Relaxed structures: P-4m2 InGaP2(001) [zincblende (100)] on Cmcm AgCuS(010)

4 cells of InGaP2(001) on 2 of AgCuS(010), with [010] along [100]; the film is strained by +1.8% and −1.3% in the plane and −0.2% along its normal. The learned potential PET-MAD placed the film on the substrate, for up to three pairs of terminations. DFT then relaxed up to 6 Å on each side of the interface, with the rest of the substrate held and the rest of the film rigid, and the same atoms of each slab alone.

The interface (28 Ag, 28 Cu, 16 Ga, 16 In, 32 P and 28 S atoms), relaxed in r2SCAN+rVV10:
148
Lattice="7.8679 0 0 0 8.1124 0 0 0 60.48" pbc="T T F"
S 0.013 6.081 7.652
S 3.947 6.081 7.652
Cu 1.98 6.078 8.709
Cu 5.914 6.078 8.709
Ag 0.013 4.114 9.072
Ag 3.947 4.114 9.072
Ag 0.008 8.044 9.077
Ag 3.942 8.044 9.077
Cu 1.973 2.011 9.603
Cu 5.907 2.011 9.603
S 0.005 2.028 10.358
S 3.939 2.028 10.358
S 1.974 6.084 11.053
S 5.908 6.084 11.053
Cu 0.008 6.078 12.133
Cu 3.942 6.078 12.133
Ag 1.974 4.082 12.456
Ag 5.908 4.082 12.456
Ag 1.966 8.078 12.47
Ag 5.9 8.078 12.47
Cu 3.933 2.024 12.681
Cu 7.867 2.024 12.681
S 1.967 2.028 13.774
S 5.901 2.028 13.774
S 0 6.084 14.411
S 3.934 6.084 14.411
Cu 1.967 6.084 15.496
Cu 5.901 6.084 15.496
Ag 0 0 15.772
Ag 3.934 0 15.772
Ag 0 4.056 15.772
Ag 3.934 4.056 15.772
Cu 1.967 2.028 16.048
Cu 5.901 2.028 16.048
S 0 2.028 17.134
S 3.934 2.028 17.134
S 1.967 6.084 17.77
S 5.901 6.084 17.77
Cu 0 6.084 18.855
Cu 3.934 6.084 18.855
Ag 1.967 0 19.131
Ag 5.901 0 19.131
Ag 1.967 4.056 19.131
Ag 5.901 4.056 19.131
Cu 0 2.028 19.407
Cu 3.934 2.028 19.407
S 1.967 2.028 20.493
S 5.901 2.028 20.493
S 0 6.084 21.129
S 3.934 6.084 21.129
Cu 1.967 6.084 22.214
Cu 5.901 6.084 22.214
Ag 0 0 22.491
Ag 3.934 0 22.491
Ag 0 4.056 22.491
Ag 3.934 4.056 22.491
Cu 1.967 2.028 22.767
Cu 5.901 2.028 22.767
S 0 2.028 23.852
S 3.934 2.028 23.852
S 1.967 6.084 24.488
S 5.901 6.084 24.488
Ag 1.991 4.062 25.803
Ag 5.887 4.07 25.835
Cu 0.009 6.01 25.839
Cu 3.943 6.157 25.841
Ag 1.96 8.102 25.829
Ag 5.919 8.11 25.797
Cu 0.012 1.962 26.116
Cu 3.946 2.096 26.117
S 1.979 2.039 27.139
S 5.913 2.017 27.139
Ag 3.912 4.28 27.983
Cu 1.931 6.074 27.984
Cu 5.867 6.092 27.984
Ag 7.846 7.887 27.969
S 7.83 5.195 28.162
S 3.896 6.97 28.161
Cu 5.941 1.987 29.434
Cu 2.006 2.059 29.434
S 0.053 1.309 29.946
S 3.987 2.733 29.948
Ag 4.014 0.076 30.702
Ag 0.08 3.968 30.701
Ga 0.073 0.104 31.877
Ga 4.006 3.938 31.879
P 1.855 4.13 32.496
P 6.159 4.115 32.493
P 2.224 8.039 32.493
P 5.79 8.024 32.496
In 2.039 2.026 34.001
In 5.973 2.016 34.001
In 2.041 6.085 34.104
In 5.975 6.069 34.104
P 0.073 2.014 35.602
P 4.007 2.027 35.602
P 0.074 6.09 35.662
P 4.008 6.064 35.662
Ga 0.073 4.049 36.915
Ga 4.007 4.049 36.915
Ga 0.073 8.105 36.915
Ga 4.007 8.105 36.915
P 2.04 4.049 38.24
P 5.974 4.049 38.24
P 2.04 8.105 38.24
P 5.974 8.105 38.24
In 2.041 2.021 39.757
In 5.975 2.021 39.757
In 2.041 6.077 39.757
In 5.975 6.077 39.757
P 0.074 2.021 41.33
P 4.008 2.021 41.33
P 0.074 6.077 41.33
P 4.008 6.077 41.33
Ga 0.073 4.049 42.612
Ga 4.007 4.049 42.612
Ga 0.073 8.105 42.612
Ga 4.007 8.105 42.612
P 2.04 4.049 43.937
P 5.974 4.049 43.937
P 2.04 8.105 43.937
P 5.974 8.105 43.937
In 2.041 2.021 45.454
In 5.975 2.021 45.454
In 2.041 6.077 45.454
In 5.975 6.077 45.454
P 0.074 2.021 47.027
P 4.008 2.021 47.027
P 0.074 6.077 47.027
P 4.008 6.077 47.027
Ga 0.073 4.049 48.309
Ga 4.007 4.049 48.309
Ga 0.073 8.105 48.309
Ga 4.007 8.105 48.309
P 2.045 4.046 49.626
P 5.97 4.046 49.624
P 2.036 8.102 49.624
P 5.979 8.102 49.626
In 2.041 2.018 51.149
In 5.975 6.074 51.149
In 5.975 2.019 51.153
In 2.041 6.075 51.153
P 0.075 1.86 52.813
P 4.008 2.184 52.814
P 4.009 5.916 52.813
P 0.074 6.24 52.814
Ga 0.075 4.05 52.88
Ga 4.009 8.106 52.88

The strained slab of P-4m2 InGaP2(001) [zincblende (100)] alone (16 Ga, 16 In and 32 P atoms), relaxed in r2SCAN+rVV10:
64
Lattice="7.8679 0 0 0 8.1124 0 0 0 33.6" pbc="T T F"
Ga 4.018 4.047 6.503
Ga 0.085 8.103 6.504
P 1.826 4.047 6.617
P 6.21 4.048 6.618
P 2.277 8.103 6.619
P 5.76 8.104 6.618
In 2.05 2.02 8.234
In 5.984 2.019 8.234
In 2.05 6.075 8.234
In 5.984 6.076 8.234
P 0.083 2.021 9.821
P 4.017 2.016 9.821
P 0.083 6.073 9.82
P 4.017 6.077 9.821
Ga 0.084 4.047 11.101
Ga 4.018 4.047 11.101
Ga 0.084 8.103 11.101
Ga 4.018 8.103 11.101
P 2.051 4.047 12.426
P 5.985 4.047 12.426
P 2.051 8.103 12.426
P 5.985 8.103 12.426
In 2.052 2.018 13.942
In 5.986 2.018 13.942
In 2.052 6.075 13.942
In 5.986 6.075 13.942
P 0.085 2.018 15.516
P 4.019 2.018 15.516
P 0.085 6.075 15.516
P 4.019 6.075 15.516
Ga 0.084 4.047 16.798
Ga 4.018 4.047 16.798
Ga 0.084 8.103 16.798
Ga 4.018 8.103 16.798
P 2.051 4.047 18.122
P 5.985 4.047 18.122
P 2.051 8.103 18.122
P 5.985 8.103 18.122
In 2.052 2.018 19.639
In 5.986 2.018 19.639
In 2.052 6.075 19.639
In 5.986 6.075 19.639
P 0.085 2.018 21.212
P 4.019 2.018 21.212
P 0.085 6.075 21.212
P 4.019 6.075 21.212
Ga 0.084 4.047 22.495
Ga 4.018 4.047 22.495
Ga 0.084 8.103 22.495
Ga 4.018 8.103 22.495
P 2.056 4.044 23.811
P 5.981 4.043 23.81
P 2.047 8.1 23.81
P 5.99 8.1 23.811
In 2.052 2.016 25.335
In 5.986 2.017 25.338
In 2.052 6.073 25.338
In 5.986 6.072 25.335
P 0.086 1.858 26.999
P 4.019 2.182 27
P 4.02 5.914 26.999
P 0.085 6.238 27
Ga 0.086 4.048 27.066
Ga 4.02 8.104 27.066

The interface (28 Ag, 28 Cu, 16 Ga, 16 In, 32 P and 28 S atoms), relaxed in r2SCAN+rVV10:
148
Lattice="7.8679 0 0 0 8.1124 0 0 0 60.48" pbc="T T F"
S 0.013 6.081 7.732
S 3.947 6.081 7.732
Cu 1.98 6.078 8.789
Cu 5.914 6.078 8.789
Ag 0.013 4.114 9.152
Ag 3.947 4.114 9.152
Ag 0.008 8.044 9.156
Ag 3.942 8.044 9.156
Cu 1.973 2.011 9.683
Cu 5.907 2.011 9.683
S 0.005 2.028 10.438
S 3.939 2.028 10.438
S 1.974 6.084 11.133
S 5.908 6.084 11.133
Cu 0.008 6.078 12.213
Cu 3.942 6.078 12.213
Ag 1.974 4.082 12.535
Ag 5.908 4.082 12.535
Ag 1.966 8.078 12.549
Ag 5.9 8.078 12.549
Cu 3.933 2.024 12.761
Cu 7.867 2.024 12.761
S 1.967 2.028 13.854
S 5.901 2.028 13.854
S 0 6.084 14.491
S 3.934 6.084 14.491
Cu 1.967 6.084 15.576
Cu 5.901 6.084 15.576
Ag 0 0 15.852
Ag 3.934 0 15.852
Ag 0 4.056 15.852
Ag 3.934 4.056 15.852
Cu 1.967 2.028 16.128
Cu 5.901 2.028 16.128
S 0 2.028 17.213
S 3.934 2.028 17.213
S 1.967 6.084 17.85
S 5.901 6.084 17.85
Cu 0 6.084 18.935
Cu 3.934 6.084 18.935
Ag 1.967 0 19.211
Ag 5.901 0 19.211
Ag 1.967 4.056 19.211
Ag 5.901 4.056 19.211
Cu 0 2.028 19.487
Cu 3.934 2.028 19.487
S 1.967 2.028 20.572
S 5.901 2.028 20.572
S 0 6.084 21.209
S 3.934 6.084 21.209
Cu 1.967 6.084 22.294
Cu 5.901 6.084 22.294
Ag 0 0 22.57
Ag 3.934 0 22.57
Ag 0 4.056 22.57
Ag 3.934 4.056 22.57
Cu 1.967 2.028 22.846
Cu 5.901 2.028 22.846
S 0 2.028 23.931
S 3.934 2.028 23.931
S 1.967 6.084 24.568
S 5.901 6.084 24.568
Cu 7.857 5.878 25.78
Cu 3.947 6.28 25.802
Ag 5.667 4.076 25.888
Ag 6.132 8.085 25.895
Ag 2.221 4.129 25.989
Ag 1.721 8.012 26.039
Cu 3.935 1.938 26.179
Cu 0.021 2.109 26.175
S 1.977 2.027 27.169
S 5.912 2.025 27.151
S 7.773 5.578 28.154
S 4.04 6.558 28.187
Cu 1.973 6.053 28.438
Ag 3.989 4.084 28.62
Ag 7.827 8.03 28.653
Cu 5.91 6.029 29.295
Cu 5.908 2.009 29.36
Cu 1.99 2.074 29.375
S 0.016 1.889 30.214
S 3.954 2.15 30.252
Ag 7.801 4.633 30.722
Ag 4.163 7.535 30.729
In 4.002 4.181 31.739
In 0.095 8.033 31.769
P 1.726 4.204 32.568
P 6.247 4.187 32.641
P 2.369 8.006 32.582
P 5.707 7.99 32.646
Ga 2.042 2.05 33.801
Ga 5.97 2.036 33.851
Ga 2.04 6.101 33.977
Ga 5.974 6.089 34.035
P 0.081 2.021 35.199
P 3.997 2.062 35.202
P 0.085 6.115 35.314
P 3.995 6.077 35.314
In 0.073 0.012 36.78
In 4.007 0.012 36.78
In 0.073 4.069 36.78
In 4.007 4.069 36.78
P 2.04 0.012 38.353
P 5.974 0.012 38.353
P 2.04 4.069 38.353
P 5.974 4.069 38.353
Ga 2.039 2.041 39.635
Ga 5.973 2.041 39.635
Ga 2.039 6.097 39.635
Ga 5.973 6.097 39.635
P 0.072 2.041 40.96
P 4.006 2.041 40.96
P 0.072 6.097 40.96
P 4.006 6.097 40.96
In 0.073 0.012 42.477
In 4.007 0.012 42.477
In 0.073 4.069 42.477
In 4.007 4.069 42.477
P 2.04 0.012 44.05
P 5.974 0.012 44.05
P 2.04 4.069 44.05
P 5.974 4.069 44.05
Ga 2.039 2.041 45.332
Ga 5.973 2.041 45.332
Ga 2.039 6.097 45.332
Ga 5.973 6.097 45.332
P 0.072 2.041 46.657
P 4.006 2.041 46.657
P 0.072 6.097 46.657
P 4.006 6.097 46.657
In 0.073 0.012 48.174
In 4.007 0.012 48.174
In 0.073 4.069 48.174
In 4.007 4.069 48.174
P 2.051 0.011 49.745
P 5.961 0.015 49.745
P 2.027 4.071 49.745
P 5.985 4.068 49.745
Ga 2.036 2.042 51.052
Ga 5.972 2.041 51.053
Ga 2.038 6.098 51.053
Ga 5.97 6.099 51.052
P 0.072 1.707 52.46
P 4.006 2.384 52.46
P 4.006 5.764 52.46
P 0.072 6.44 52.46
In 4.001 0.018 52.766
In 0.067 4.075 52.766

The strained slab of P-4m2 InGaP2(001) [zincblende (100)] alone (16 Ga, 16 In and 32 P atoms), relaxed in r2SCAN+rVV10:
64
Lattice="7.8679 0 0 0 8.1124 0 0 0 33.6" pbc="T T F"
In 0.086 0.011 6.474
In 4.02 4.067 6.471
P 2.446 0.013 6.858
P 5.593 0.013 6.857
P 1.659 4.069 6.853
P 6.38 4.069 6.854
Ga 2.052 2.043 8.232
Ga 5.987 2.042 8.232
Ga 2.053 6.096 8.232
Ga 5.986 6.097 8.232
P 0.085 2.028 9.586
P 4.019 2.051 9.585
P 0.085 6.108 9.585
P 4.019 6.084 9.586
In 0.084 0.012 11.103
In 4.018 0.012 11.103
In 0.084 4.068 11.103
In 4.018 4.068 11.103
P 2.051 0.012 12.676
P 5.985 0.012 12.676
P 2.051 4.068 12.676
P 5.985 4.068 12.676
Ga 2.05 2.04 13.958
Ga 5.984 2.04 13.958
Ga 2.05 6.096 13.958
Ga 5.984 6.096 13.958
P 0.083 2.04 15.283
P 4.017 2.04 15.283
P 0.083 6.096 15.283
P 4.017 6.096 15.283
In 0.084 0.012 16.8
In 4.018 0.012 16.8
In 0.084 4.068 16.8
In 4.018 4.068 16.8
P 2.051 0.012 18.373
P 5.985 0.012 18.373
P 2.051 4.068 18.373
P 5.985 4.068 18.373
Ga 2.05 2.04 19.655
Ga 5.984 2.04 19.655
Ga 2.05 6.096 19.655
Ga 5.984 6.096 19.655
P 0.083 2.04 20.98
P 4.017 2.04 20.98
P 0.083 6.096 20.98
P 4.017 6.096 20.98
In 0.084 0.012 22.497
In 4.018 0.012 22.497
In 0.084 4.068 22.497
In 4.018 4.068 22.497
P 2.062 0.011 24.067
P 5.972 0.014 24.068
P 2.038 4.07 24.068
P 5.996 4.067 24.067
Ga 2.047 2.042 25.375
Ga 5.983 2.041 25.376
Ga 2.049 6.097 25.376
Ga 5.981 6.098 25.375
P 0.083 1.707 26.783
P 4.017 2.383 26.783
P 4.017 5.763 26.783
P 0.083 6.44 26.783
In 4.012 0.018 27.089
In 0.078 4.074 27.089
